Relaxed structures from a DFT study of these cases:
- the reaction Al* + F* + CH3COOH(g) → Al(CH3COO)* + HF(g) at a top Al atom (originally bonded to 3 O and 3 F) on fluorinated α-Al2O3(0001), with 15.3 F per nm²
- the reaction Al(CH3COO)* + 2 F* → Al vacancy + AlF2(CH3COO)(g) at a top Al atom (originally bonded to 3 O and 3 F) on fluorinated α-Al2O3(0001), with 15.3 F per nm²
- the reaction Al* + 3 F* → Al vacancy + AlF3(g) at a top Al atom (originally bonded to 3 O and 3 F) on fluorinated α-Al2O3(0001), with 15.3 F per nm²
- the reaction Al* + 3 F* + CH3COOH(g) → Al vacancy + AlF2(CH3COO)(g) + HF(g) at a top Al atom (originally bonded to 3 O and 3 F) on fluorinated α-Al2O3(0001), with 15.3 F per nm²
- a top Al atom (originally bonded to 3 O and 3 F) carrying 1 CH3COO (the surface has 1 F fewer) on fluorinated α-Al2O3(0001), with 15.3 F per nm²

They can include metastable forms and reference structures, such as a clean host or a free molecule. Learned potentials proposed many of the starting structures, and made any amorphous part.

A slab (42 Al, 2 C, 41 F, 3 H and 44 O atoms), relaxed in r2SCAN+rVV10 with the first 28 atoms held:
132
Lattice="12.5758 0 0 -6.2879 10.891 0 0 0 25" pbc="T T F"
F 10.91 0.639 6
F 1.387 1.123 6.001
F 3.873 1.349 6.001
F 6.419 2.195 6.001
F 9.472 2.679 6
F -0.618 2.905 6
F 1.928 3.751 6
F 4.981 4.235 6
F 7.466 4.461 6
F -2.563 5.307 6
F 0.489 5.791 6
F 2.975 6.017 6
F 5.521 6.863 6
F -4.002 7.347 6
F -1.516 7.573 6
F 1.03 8.419 6.001
F 4.082 8.903 6
F 6.568 9.129 6
F -3.462 9.975 6
F -0.409 10.459 6
F 2.077 10.684 6
Al 5.391 1.038 6.824
Al 0.899 2.593 6.824
Al 8.984 4.149 6.824
Al 4.492 5.705 6.824
Al 0.001 7.261 6.824
Al -4.491 8.817 6.824
Al 3.594 10.373 6.824
Al 2.693 0.518 7.155
Al 10.781 2.074 7.153
Al 6.289 3.631 7.152
Al 1.798 5.185 7.15
Al -2.695 6.743 7.152
Al 5.392 8.301 7.155
Al 0.899 9.854 7.152
O 4.281 0.077 8.064
O 6.78 0.556 8.065
O 9.607 0.923 8.067
O -0.212 1.631 8.069
O 2.288 2.112 8.064
O 5.116 2.48 8.065
O 7.873 3.188 8.066
O 10.37 3.669 8.063
O 0.624 4.037 8.062
O 3.383 4.743 8.063
O 5.881 5.225 8.066
O 8.704 5.593 8.065
O -1.11 6.3 8.064
O 1.387 6.78 8.061
O 4.217 7.148 8.065
O 6.973 7.859 8.07
O -3.105 8.334 8.064
O -0.278 8.703 8.064
O 2.485 9.411 8.065
O 4.983 9.891 8.073
O -4.772 10.257 8.074
Al -0.001 0.003 8.905
Al 8.089 1.555 8.879
Al 3.595 3.111 8.878
Al -0.897 4.667 8.877
Al 7.186 6.227 8.88
Al 2.696 7.777 8.868
Al -1.8 9.334 8.878
Al 5.394 1.036 9.422
Al 0.899 2.592 9.424
Al 8.985 4.15 9.422
Al 4.495 5.706 9.426
Al -0.002 7.261 9.421
Al -4.5 8.822 9.435
Al 3.602 10.369 9.431
O 8.367 0.109 10.244
O 1.117 0.961 10.239
O 3.876 1.672 10.235
O 6.701 2.033 10.243
O 9.198 2.516 10.238
O -0.625 3.237 10.225
O 2.207 3.593 10.238
O 4.708 4.074 10.242
O 7.464 4.776 10.241
O -2.288 5.157 10.237
O 0.213 5.631 10.237
O 2.961 6.329 10.224
O 5.802 6.706 10.246
O 8.297 7.187 10.246
O -1.518 7.893 10.24
O 1.306 8.262 10.235
O -3.177 9.817 10.234
O -0.678 10.296 10.238
O 11.19 0.477 10.255
O 3.809 8.737 10.251
O 6.557 9.448 10.276
Al 10.785 2.084 11.15
Al 2.708 0.523 11.152
Al 6.291 3.623 11.161
Al 1.792 5.18 11.154
Al -2.694 6.746 11.161
Al 5.387 8.297 11.193
Al 0.9 9.853 11.156
Al 2.687 7.764 11.449
Al 0.015 0.02 11.527
Al 8.095 1.553 11.475
Al 3.596 3.114 11.473
Al -0.901 4.672 11.47
Al 7.191 6.21 11.471
Al -1.792 9.337 11.473
F 7.073 0.393 12.316
F 9.612 1.245 12.312
F -0.453 1.551 12.261
F 2.572 1.959 12.305
F 5.11 2.796 12.309
F 7.603 3.018 12.312
F -1.944 3.527 12.296
F 0.613 4.353 12.303
F 3.106 4.583 12.306
F 6.163 5.058 12.314
F 8.707 5.906 12.309
F -1.38 6.142 12.307
F 1.66 6.621 12.302
F 4.195 7.383 12.272
F 6.699 7.653 12.341
F -2.823 8.185 12.31
F -0.276 9.02 12.307
F 2.213 9.227 12.311
F -4.723 10.571 12.289
F -2.257 10.814 12.298
O 5.261 9.732 12.453
C 5.315 9.833 13.844
H 3.477 8.848 14.305
O 5.975 10.706 14.326
H 4.908 7.838 14.475
C 4.518 8.845 14.624
H 4.59 9.116 15.673

A slab (42 Al, 2 C, 41 F, 3 H and 44 O atoms), relaxed in r2SCAN+rVV10 with the first 28 atoms held:
132
Lattice="12.5758 0 0 -6.2879 10.891 0 0 0 25" pbc="T T F"
F 10.91 0.639 6
F 1.387 1.123 6.001
F 3.873 1.349 6.001
F 6.419 2.195 6.001
F 9.472 2.679 6
F -0.618 2.905 6
F 1.928 3.751 6
F 4.981 4.235 6
F 7.466 4.461 6
F -2.563 5.307 6
F 0.489 5.791 6
F 2.975 6.017 6
F 5.521 6.863 6
F -4.002 7.347 6
F -1.516 7.573 6
F 1.03 8.419 6.001
F 4.082 8.903 6
F 6.568 9.129 6
F -3.462 9.975 6
F -0.409 10.459 6
F 2.077 10.684 6
Al 5.391 1.038 6.824
Al 0.899 2.593 6.824
Al 8.984 4.149 6.824
Al 4.492 5.705 6.824
Al 0.001 7.261 6.824
Al -4.491 8.817 6.824
Al 3.594 10.373 6.824
Al 2.696 0.518 7.155
Al 10.781 2.074 7.154
Al 6.288 3.631 7.152
Al 1.797 5.185 7.153
Al -2.693 6.743 7.153
Al 5.391 8.298 7.152
Al 0.898 9.854 7.151
O 4.279 0.076 8.066
O 6.778 0.558 8.062
O 9.604 0.925 8.065
O -0.209 1.63 8.073
O 2.283 2.109 8.07
O 5.113 2.481 8.065
O 7.872 3.19 8.065
O 10.371 3.668 8.065
O 0.623 4.034 8.065
O 3.382 4.742 8.066
O 5.88 5.225 8.065
O 8.706 5.593 8.065
O -1.11 6.298 8.064
O 1.388 6.778 8.064
O 4.215 7.147 8.064
O 6.974 7.858 8.066
O -3.103 8.338 8.067
O -0.276 8.701 8.061
O 2.482 9.412 8.063
O 4.982 9.891 8.066
O -4.768 10.261 8.071
Al 8.082 1.557 8.877
Al 3.593 3.108 8.882
Al -0.895 4.667 8.879
Al 7.187 6.227 8.878
Al 2.694 7.78 8.876
Al -1.791 9.336 8.884
Al 6.287 10.888 8.888
Al 5.385 1.037 9.428
Al 0.902 2.585 9.434
Al 8.982 4.153 9.423
Al 4.49 5.705 9.422
Al 0 7.26 9.423
Al -4.486 8.824 9.43
Al 3.592 10.374 9.422
O 8.362 0.115 10.238
O 11.187 0.487 10.237
O 3.865 1.678 10.238
O 6.694 2.04 10.241
O 9.191 2.52 10.237
O -0.622 3.224 10.241
O 2.204 3.595 10.245
O 4.708 4.078 10.242
O 7.463 4.785 10.242
O -2.287 5.152 10.239
O 0.214 5.628 10.24
O 2.97 6.334 10.239
O 5.798 6.708 10.239
O 8.297 7.188 10.242
O -1.517 7.892 10.237
O 1.308 8.26 10.237
O 3.802 8.737 10.229
O 6.566 9.451 10.249
O -0.673 10.289 10.223
O 1.117 0.953 10.276
O -3.183 9.82 10.253
Al 5.38 8.297 11.142
Al 2.704 0.515 11.202
Al 10.768 2.081 11.15
Al 6.291 3.636 11.162
Al 1.795 5.186 11.161
Al -2.691 6.746 11.159
Al 0.901 9.853 11.155
Al 12.567 0.004 11.491
Al 8.077 1.556 11.472
Al 3.6 3.12 11.474
Al -0.9 4.669 11.473
Al 7.188 6.232 11.474
Al 2.691 7.776 11.469
Al -1.788 9.342 11.48
F -2.185 10.872 12.242
F 7.056 0.398 12.306
F 9.592 1.246 12.308
F -0.515 1.486 12.31
F 2.583 1.978 12.333
F 5.114 2.81 12.312
F 7.6 3.028 12.308
F -1.938 3.52 12.304
F 0.614 4.353 12.311
F 3.11 4.588 12.309
F 6.161 5.078 12.312
F 8.7 5.919 12.312
F -1.383 6.136 12.309
F 1.663 6.625 12.309
F 4.207 7.461 12.303
F 6.691 7.705 12.312
F -2.818 8.179 12.299
F -0.272 9.016 12.303
F 2.215 9.248 12.304
F 5.193 9.739 12.273
O -4.795 10.579 12.454
C -4.625 10.312 13.818
O -3.557 10.013 14.251
H -0.194 0.379 14.379
H 6.106 9.511 14.489
C -5.87 10.41 14.642
H -5.574 10.46 15.686

A slab (42 Al, 2 C, 41 F, 3 H and 44 O atoms), relaxed in r2SCAN+rVV10 with the first 28 atoms held:
132
Lattice="12.5758 0 0 -6.2879 10.891 0 0 0 25" pbc="T T F"
F 10.91 0.639 6
F 1.387 1.123 6.001
F 3.873 1.349 6.001
F 6.419 2.195 6.001
F 9.472 2.679 6
F -0.618 2.905 6
F 1.928 3.751 6
F 4.981 4.235 6
F 7.466 4.461 6
F -2.563 5.307 6
F 0.489 5.791 6
F 2.975 6.017 6
F 5.521 6.863 6
F -4.002 7.347 6
F -1.516 7.573 6
F 1.03 8.419 6.001
F 4.082 8.903 6
F 6.568 9.129 6
F -3.462 9.975 6
F -0.409 10.459 6
F 2.077 10.684 6
Al 5.391 1.038 6.824
Al 0.899 2.593 6.824
Al 8.984 4.149 6.824
Al 4.492 5.705 6.824
Al 0.001 7.261 6.824
Al -4.491 8.817 6.824
Al 3.594 10.373 6.824
Al 2.693 0.519 7.154
Al 10.782 2.073 7.154
Al 6.288 3.631 7.152
Al 1.797 5.185 7.152
Al -2.694 6.742 7.152
Al 5.39 8.3 7.153
Al 0.9 9.855 7.15
O 4.279 0.078 8.065
O 6.778 0.558 8.063
O 9.604 0.925 8.064
O -0.208 1.629 8.074
O 2.285 2.109 8.07
O 5.112 2.48 8.066
O 7.872 3.19 8.065
O 10.371 3.669 8.064
O 0.624 4.035 8.065
O 3.382 4.741 8.066
O 5.88 5.224 8.065
O 8.706 5.594 8.065
O -1.109 6.299 8.064
O 1.388 6.779 8.064
O 4.215 7.145 8.063
O 6.974 7.858 8.067
O -3.103 8.337 8.065
O -0.276 8.702 8.061
O 2.482 9.412 8.062
O 4.983 9.891 8.069
O -4.768 10.26 8.073
Al 8.085 1.557 8.878
Al 3.592 3.109 8.881
Al -0.895 4.665 8.878
Al 7.186 6.227 8.879
Al 2.696 7.78 8.876
Al -1.793 9.337 8.869
Al 6.287 10.889 8.905
Al 5.389 1.039 9.425
Al 0.899 2.583 9.435
Al 8.983 4.153 9.422
Al 4.49 5.705 9.422
Al 0.002 7.258 9.421
Al -4.491 8.825 9.431
Al 3.595 10.372 9.423
O 8.363 0.114 10.238
O 11.186 0.486 10.239
O 3.869 1.672 10.245
O 6.695 2.04 10.242
O 9.191 2.52 10.235
O -0.624 3.231 10.235
O 2.205 3.591 10.246
O 4.709 4.076 10.242
O 7.466 4.786 10.243
O -2.288 5.155 10.238
O 0.213 5.629 10.24
O 2.967 6.331 10.236
O 5.8 6.707 10.238
O 8.299 7.191 10.244
O -1.519 7.891 10.235
O 1.305 8.259 10.237
O 3.798 8.73 10.225
O -0.673 10.29 10.224
O 1.117 0.954 10.276
O 6.569 9.452 10.256
O -3.181 9.821 10.251
Al 5.379 8.297 11.15
Al 2.698 0.517 11.193
Al 10.771 2.082 11.153
Al 6.294 3.636 11.161
Al 1.794 5.185 11.161
Al -2.694 6.744 11.156
Al 0.907 9.853 11.154
Al -1.778 9.335 11.449
Al 12.552 0.001 11.528
Al 8.082 1.556 11.473
Al 3.604 3.123 11.471
Al -0.901 4.67 11.472
Al 7.185 6.233 11.475
Al 2.693 7.774 11.47
F 7.055 0.398 12.306
F 9.594 1.248 12.305
F -0.504 1.514 12.29
F 2.6 1.975 12.341
F 5.115 2.809 12.314
F 7.601 3.026 12.31
F -1.947 3.529 12.299
F 0.612 4.354 12.31
F 3.109 4.587 12.309
F 6.163 5.075 12.312
F 8.7 5.929 12.316
F -1.384 6.142 12.307
F 1.66 6.624 12.307
F 4.206 7.442 12.295
F 6.692 7.702 12.312
F -2.808 8.194 12.312
F -0.275 9.017 12.302
F 2.213 9.245 12.303
F 5.172 9.722 12.26
F -2.201 10.833 12.272
O -4.768 10.582 12.453
C -4.884 10.584 13.845
H -3.101 9.503 14.312
O -5.971 10.712 14.325
H 3.328 0.358 14.473
C -3.628 10.402 14.626
H -3.899 10.332 15.675

A molecule (1 Al, 2 C, 2 F, 3 H and 2 O atoms), relaxed in r2SCAN+rVV10:
10
pbc="F F F"
Al 0.604 1.842 0.054
F 0.801 2.621 1.481
F 0.917 2.628 -1.348
O -0.893 0.734 -0.01
C -0.074 -0.25 0.017
C -0.536 -1.654 -0.038
O 1.166 0.063 0.072
H 0.246 -2.33 0.296
H -0.787 -1.885 -1.076
H -1.443 -1.769 0.551
